Relaxed structures: amorphous Si63K30P7 oxide

A learned potential made each cell by melting and quenching, and DFT then relaxed it at 0 K.

A cell of the glass, with its volume free (K11O61P3Si24), relaxed in r2SCAN+rVV10:
99
Lattice="11.6308 0 0 0 11.6308 0 0 0 11.6308" pbc="T T T"
O 11.559 7.323 0.103
O 10.284 1.208 0.247
O 0.189 3.37 0.203
Si 1.518 7.095 0.271
O 4.447 5.616 0.396
Si 7.622 3.444 0.466
O 9.023 7.393 0.699
O 9.208 3.637 0.787
O 7.173 1.992 1.007
O 2.672 3.774 0.977
Si 5.903 6.014 0.956
K 3.608 0.369 1.143
O 6.788 4.64 1.169
Si 10.475 7.978 1.186
O 10.519 9.519 1.349
Si 1.129 3.688 1.468
O 1.829 7.114 1.868
O 7.774 11.388 2.03
P 7.083 1.057 2.293
O 0.495 4.942 2.277
O 5.826 6.825 2.358
K 10.662 0.092 2.49
K 5.659 9.665 2.534
O 5.621 0.992 2.612
O 1.15 2.55 2.636
O 10.88 7.188 2.656
Si 0.693 6.457 2.82
O 7.911 1.898 3.36
K 8.699 4.655 3.383
O 3.444 10.733 3.542
Si 5.633 6.395 3.948
Si 1.83 2.808 4.103
O 2.955 1.683 4.205
O 3.996 6.5 4.209
O 6.282 5.035 4.298
O 1.285 6.446 4.329
O 2.633 4.21 4.354
K 5.331 2.819 4.452
O 9.965 1.573 4.644
Si 3.228 0.129 4.675
Si 2.694 5.775 4.821
O 6.383 7.651 4.786
O 6.972 0.411 4.97
Si 8.295 1.463 5.029
K 9.59 7.832 5.087
O 0.661 2.721 5.198
O 7.929 2.965 5.641
O 1.875 11.477 5.62
O 4.427 0.411 5.783
Si 10.958 2.05 5.834
O 9.096 5.419 6.042
O 5.837 9.865 5.953
Si 5.904 11.468 6.025
Si 6.097 8.311 6.238
O 8.795 0.696 6.538
O 2.789 5.929 6.457
Si 8.844 3.969 6.576
O 11.512 0.802 6.733
O 10.297 3.161 6.799
O 2.314 8.523 6.783
O 4.835 7.538 6.865
O 11.205 8.588 6.862
P 1.341 0.319 6.998
Si 3.279 7.302 7.214
O 7.3 8.239 7.372
O 6.38 0.366 7.494
Si 0.905 9.044 7.512
O 2.136 1.352 7.698
O 1.137 10.666 7.801
Si 7.984 0.353 7.873
O 8.154 3.88 8.073
K 10.239 6.601 8.324
O 8.292 10.49 8.457
K 4.506 1.912 8.711
O 3.282 7.175 8.849
Si 7.444 9.139 8.76
O 8.263 1.408 9.053
K 1.076 3.446 9.061
K 5.942 5.477 9.124
O 1.125 8.551 9.073
O 5.93 9.499 9.202
Si 8.492 2.994 9.38
O 3.549 9.762 9.514
Si 2.62 8.44 9.691
O 9.999 3.132 9.98
O 3.631 3.966 10.047
O 8.22 8.389 9.953
O 8.629 5.806 10.115
O 5.019 0.021 10.23
P 4.921 10.17 10.259
O 7.349 3.357 10.492
Si 8.199 7.039 10.962
O 1.93 5.709 11.165
O 2.463 8.225 11.265
Si 3.25 4.72 11.368
K 8.873 10.828 11.355
O 6.624 6.914 11.457
Si 10.327 2.727 11.571
O 5.039 9.522 11.586

A cell of the glass, with its volume free (K12O61P2Si25), relaxed in r2SCAN+rVV10:
100
Lattice="11.6706 0 0 0 11.6706 0 0 0 11.6706" pbc="T T T"
Si 11.185 0.078 0.027
K 5.538 9.185 0.116
O 3.846 7.319 0.294
Si 2.291 7.383 0.43
O 2.822 0.951 0.477
O 1.653 5.861 0.458
Si 9.768 6.854 0.633
O 8.239 9.331 0.576
O 7.901 0.281 0.769
O 10.728 5.535 0.824
K 8.612 2.825 1.013
O 11.107 11.665 1.638
O 1.819 8.008 1.899
Si 2.747 0.429 1.983
O 2.696 10.471 2.019
O 9.311 7.461 2.09
Si 8.559 8.923 2.111
K 3.844 6.304 2.821
O 7.12 8.853 2.832
Si 1.813 9.331 2.811
O 9.455 10.003 2.876
O 3.905 1.11 2.983
O 1.57 0.905 3.055
Si 10.82 10.918 3.079
O 0.328 9.772 3.19
K 11.038 2.685 3.387
O 8.193 2.962 3.444
K 7.673 0.396 3.677
O 1.197 4.675 3.838
O 4.966 9.882 3.855
Si 6.118 8.676 4.093
Si 2.755 1.156 4.207
O 10.608 0.226 4.283
O 2.554 9.023 4.261
K 10.797 6.529 4.437
O 5.591 7.24 4.369
O 3.862 4.343 4.465
Si 2.247 4.072 4.798
Si 8.11 3.545 4.905
Si 3.703 9.985 4.886
O 2.223 2.428 5.049
O 3.06 11.492 5.105
O 6.535 4.21 5.242
O 9.169 4.613 5.399
O 6.887 9.313 5.44
O 4.821 2.199 5.514
Si 5.023 3.822 5.476
O 8.096 2.165 5.911
O 5.778 11.628 6.157
O 2.09 4.763 6.339
O 4.354 9.523 6.35
K 7.515 6.503 6.43
Si 5.922 10.049 6.508
Si 5.14 1.279 6.802
O 10.022 7.482 6.887
K 10.968 0.462 6.962
O 4.479 4.344 6.98
Si 7.8 1.95 7.474
P 3.032 4.558 7.558
K 10.643 4.856 7.607
O 3.814 1.075 7.747
O 6.192 2.007 7.762
O 8.242 0.462 7.929
O 9.325 9.918 7.942
O 2.497 3.134 8.049
O 6.599 9.947 7.957
Si 9.89 8.374 8.167
O 8.473 3.096 8.325
Si 7.997 10.634 8.516
O 3.002 5.598 8.583
O 11.343 2.419 8.716
P 3.244 2.013 8.888
O 11.32 8.588 8.997
O 8.052 5.432 9.138
K 3.858 8.277 9.177
O 8.817 7.873 9.288
O 2.176 1.16 9.572
Si 8.234 3.911 9.731
O 4.229 2.636 9.772
Si 7.79 6.827 9.987
O 6.289 7.284 10.003
O 0.002 6.192 10.1
O 7.659 10.696 10.093
Si 11.073 2.815 10.199
Si 0.038 7.824 10.348
O 9.729 3.768 10.409
O 3.611 10.714 10.445
O 7.082 3.433 10.68
K 4.906 5.094 10.671
Si 2.444 0.014 10.804
O 1.536 8.191 10.871
K 5.874 1.157 11.018
O 0.539 3.759 10.98
O 10.024 10.842 11.048
O 0.926 11.187 11.113
O 10.915 1.619 11.32
Si 0.313 5.27 11.436
O 8.439 6.49 11.48
Si 8.466 10.802 11.53
O 10.688 8.013 11.607

A cell of the glass, with its volume free (K11O59P3Si23), relaxed in r2SCAN+rVV10:
96
Lattice="11.5324 0 0 0 11.5324 0 0 0 11.5324" pbc="T T T"
O 8.918 1.328 0.021
O 2.633 9.503 0.053
Si 7.661 0.212 0.412
O 8.217 10.253 0.444
O 2.81 0.705 0.633
O 0.697 7.574 0.567
Si 1.175 1.031 0.867
O 10.124 3.566 1.091
Si 2.581 10.663 1.149
O 5.453 5.72 1.455
O 1.005 11.038 1.538
K 10.419 9.386 1.609
K 5.007 1.959 1.67
K 7.042 8.112 1.838
O 7.38 0.748 1.995
O 0.737 2.143 1.972
Si 10.827 2.813 2.349
O 3.61 10.273 2.341
O 9.775 1.691 2.793
Si 5.169 5.202 3.001
Si 8.283 1.22 3.225
O 4.278 3.939 3.178
O 11.199 3.885 3.482
O 9.083 7.893 3.504
O 6.681 4.976 3.645
O 3.466 0.832 3.741
O 4.655 6.574 3.775
P 3.556 10.883 3.834
O 0.123 8.551 3.938
O 7.456 2.436 3.97
K 2.223 3.071 4.224
O 8.502 11.51 4.24
O 2.154 10.305 4.313
Si 10.31 7.677 4.449
Si 7.469 3.949 4.583
O 4.681 10.314 4.625
O 8.955 4.507 4.718
O 10.946 6.185 4.697
Si 10.545 4.645 4.774
O 2.545 7.746 4.802
Si 1.451 8.914 4.787
Si 3.904 6.946 5.146
K 7.188 9.306 5.252
O 9.847 1.727 5.561
K 5.465 1.247 5.724
Si 9.063 0.296 5.775
O 3.512 5.625 6.01
O 10.02 8.212 6.009
O 6.84 3.857 6.103
O 11.14 3.904 6.083
O 4.864 7.859 6.074
O 10.303 10.801 6.076
O 0.937 1.612 6.304
O 0.921 9.204 6.3
Si 11.01 2.321 6.512
Si 10.876 9.423 6.643
O 7.836 0.232 6.739
O 2.477 3.482 6.975
Si 3.386 4.723 7.35
O 6.483 6.256 7.307
O 3.444 1.074 7.393
Si 2.127 1.922 7.422
Si 6.386 4.669 7.43
K 3.561 10.055 7.366
Si 5.67 7.678 7.509
O 4.88 4.202 7.79
O 6.586 8.897 7.794
O 10.54 2.064 8.01
O 10.785 9.429 8.287
O 2.747 5.532 8.604
O 4.464 7.501 8.608
O 1.476 10.69 8.646
O 7.356 4.218 8.695
K 7.88 1.402 8.914
O 1.372 2.069 8.881
P 0.151 10.385 9.196
O 10.785 0.092 9.395
Si 11.392 1.733 9.469
Si 3.339 6.766 9.498
K 8.33 8.911 9.638
O 2.077 7.744 9.775
O 8.844 5.937 9.897
K 4.225 1.545 9.967
P 7.742 4.968 10.047
O 10.442 2.958 10.149
O 0.212 9.562 10.513
O 6.458 5.623 10.591
K 11.506 5.503 10.701
O 3.97 6.269 10.891
O 6.423 0.588 11.035
O 0.468 1.35 11.048
O 8.077 3.768 10.989
Si 1.416 8.497 11.079
O 4.692 3.685 11.293
Si 9.394 2.832 11.357
Si 5.053 5.18 11.483

A cell of the glass, with its volume free (K12O61P2Si25), relaxed in r2SCAN+rVV10:
100
Lattice="12.2367 0 0 0 12.2367 0 0 0 12.2367" pbc="T T T"
O 9.891 6.393 0.079
O 5.804 6.594 0.185
K 3.947 1.607 0.292
Si 5.395 8.164 0.331
O 10.155 3.672 0.365
O 7.753 4.853 0.488
K 11.224 8.657 0.499
O 3.82 8.3 0.61
O 9.947 1.055 0.747
O 6.565 1.362 0.707
Si 9.394 5.103 0.783
O 9.501 10.629 0.783
K 6.999 11.049 0.926
Si 2.649 9.367 0.969
O 0.088 2.113 1.107
Si 0.763 0.624 1.19
Si 10.712 2.408 1.209
Si 6.522 5.552 1.243
Si 10.242 11.803 1.477
O 11.888 11.763 1.578
O 6.178 8.666 1.717
O 3.279 10.648 1.787
O 5.437 4.617 1.911
O 1.592 8.618 1.944
Si 6.744 1.748 2.213
O 3.032 3.645 2.349
O 1.908 0.623 2.377
O 7.143 6.524 2.445
O 9.432 5.052 2.462
O 7.854 2.915 2.556
O 5.269 2.178 2.789
O 10.463 2.712 2.808
Si 4.505 3.617 2.85
P 6.412 7.781 3.006
Si 2.571 11.496 3
O 7.253 0.444 3.119
O 9.85 12.105 3.065
Si 9.162 3.627 3.196
O 11.458 9.107 3.161
Si 0.775 9.102 3.325
K 2.896 6.274 3.464
O 1.405 10.607 3.658
K 0.936 3.134 3.767
O 5.187 7.503 3.754
O 7.55 8.508 3.796
Si 8.548 0.04 3.985
K 10.242 7.062 4.14
O 3.688 11.899 4.088
O 5.866 10.395 4.229
O 4.675 4.111 4.446
O 1.34 8.096 4.472
O 8.386 10.841 4.741
O 8.88 3.735 4.79
Si 7.207 9.752 4.861
O 6.584 2.413 5.149
O 11.412 4.843 5.089
Si 4.635 11.028 5.073
O 8.856 1.126 5.17
K 11.352 11.151 5.201
O 1.67 5.099 5.424
Si 8.135 2.523 5.593
Si 5.25 3.208 5.646
O 3.797 9.806 5.692
P 0.286 5.229 6.056
Si 0.942 8.15 6.094
O 4.174 2.099 6.204
O 5.318 11.969 6.201
O 0.001 6.82 6.324
O 7.096 9.208 6.335
O 0.254 9.469 6.537
O 2.422 7.813 6.803
O 5.733 4.017 6.991
Si 3.657 8.835 6.991
Si 4.798 0.927 7.178
O 8.15 2.885 7.169
O 4.984 7.932 7.24
O 0.19 4.603 7.425
K 9.715 5.253 7.389
K 3.027 5.246 7.61
Si 6.563 8.293 7.617
O 7.521 7.092 7.912
O 6.002 1.618 8.023
Si 6.718 3.128 8.032
O 3.703 0.272 8.153
O 3.387 9.815 8.237
O 6.421 9.389 8.83
Si 3.454 11.18 9.075
O 7.015 3.721 9.435
O 2.063 11.463 9.794
O 4.676 11.005 10.128
Si 6.135 10.24 10.176
K 9.627 10.317 10.178
K 7.601 6.105 10.261
O 7.281 11.222 10.579
K 7.94 1.586 10.858
O 11.904 10.796 10.92
Si 1.173 11.112 11.103
O 5.928 9.053 11.368
O 1.969 9.859 11.853
O 1.511 0.222 12.061

A cell of the glass, with its volume free (K11O59P3Si23), relaxed in r2SCAN+rVV10:
96
Lattice="11.7238 0 0 0 11.7238 0 0 0 11.7238" pbc="T T T"
Si 8.399 1.008 0.31
Si 3.052 6.095 0.304
O 7.005 9.708 0.27
O 4.253 7.245 0.37
O 1.638 6.579 0.71
K 5.076 2.47 0.838
O 9.309 11.581 0.83
O 5.177 11.518 0.908
O 0.875 0.572 0.966
K 8.313 5.869 1.052
O 3.698 4.884 1.3
O 7.617 1.868 1.508
O 8.991 8.372 1.601
Si 7.56 8.995 1.659
K 0.048 3.047 1.752
Si 4.786 7.859 1.768
O 6.399 7.82 1.863
O 4.19 9.332 2.032
K 11.623 7.735 2.108
Si 4.356 10.916 2.162
O 2.947 11.696 2.218
P 1.331 11.602 2.312
O 0.895 10.184 2.381
Si 4.172 5.284 2.801
O 5.739 4.725 2.945
O 7.347 10.042 2.898
Si 8.307 1.915 2.993
O 4.231 6.886 2.963
O 9.851 1.972 3.12
K 10.111 10.847 3.296
O 0.981 0.786 3.452
O 5.15 11.294 3.541
O 7.665 3.359 3.592
O 7.606 0.732 3.877
O 5.298 2.455 3.921
O 0.685 4.191 3.945
O 3.357 4.571 3.948
Si 6.737 11.107 3.926
P 6.192 3.62 3.968
Si 1.946 4.553 4.777
K 3.295 1.137 4.908
K 11.088 2.398 5.275
O 6.297 4.327 5.355
O 6.845 10.566 5.431
O 1.947 5.957 5.631
O 8.675 5.468 5.863
O 2.297 3.382 5.954
O 11.15 6.336 6.181
O 10.022 10.202 6.166
Si 7.562 4.453 6.406
O 9.024 7.899 6.537
O 8.266 3.008 6.671
Si 9.663 6.42 6.77
Si 0.905 6.239 6.887
Si 6.972 10.847 7.014
P 9.458 9.287 7.202
O 7.457 0.631 7.337
Si 2.156 3.721 7.537
K 3.887 7.64 7.504
O 5.517 10.579 7.6
O 0.93 4.758 7.699
O 8.023 9.812 7.688
O 6.862 5.005 7.759
O 1.347 7.45 7.76
Si 8.104 1.959 7.932
K 0.785 10.13 7.917
O 3.539 4.389 8.152
O 1.968 2.299 8.318
O 9.65 5.886 8.282
O 10.255 8.985 8.421
O 9.552 1.703 8.622
O 3.208 9.852 8.595
O 4.075 0.709 8.708
Si 4.421 10.803 8.802
O 7.114 2.719 8.982
Si 6.931 4.317 9.24
Si 2.939 1.586 9.442
Si 3.951 4.339 9.728
O 10.494 3.898 9.778
Si 9.711 5.355 9.831
Si 10.194 2.33 10.017
O 5.529 4.589 9.988
O 8.101 4.945 10.137
K 0.678 7.837 10.241
O 5.273 10.562 10.183
O 3.635 2.832 10.268
O 2.17 0.675 10.488
O 11.505 1.531 10.488
O 3.135 5.462 10.516
O 0.237 10.549 10.624
O 10.201 6.354 10.925
K 9.608 9.488 10.9
Si 0.675 0.253 11.05
O 7.135 0.49 11.078
O 9.089 2.225 11.185
Si 6.166 10.97 11.432
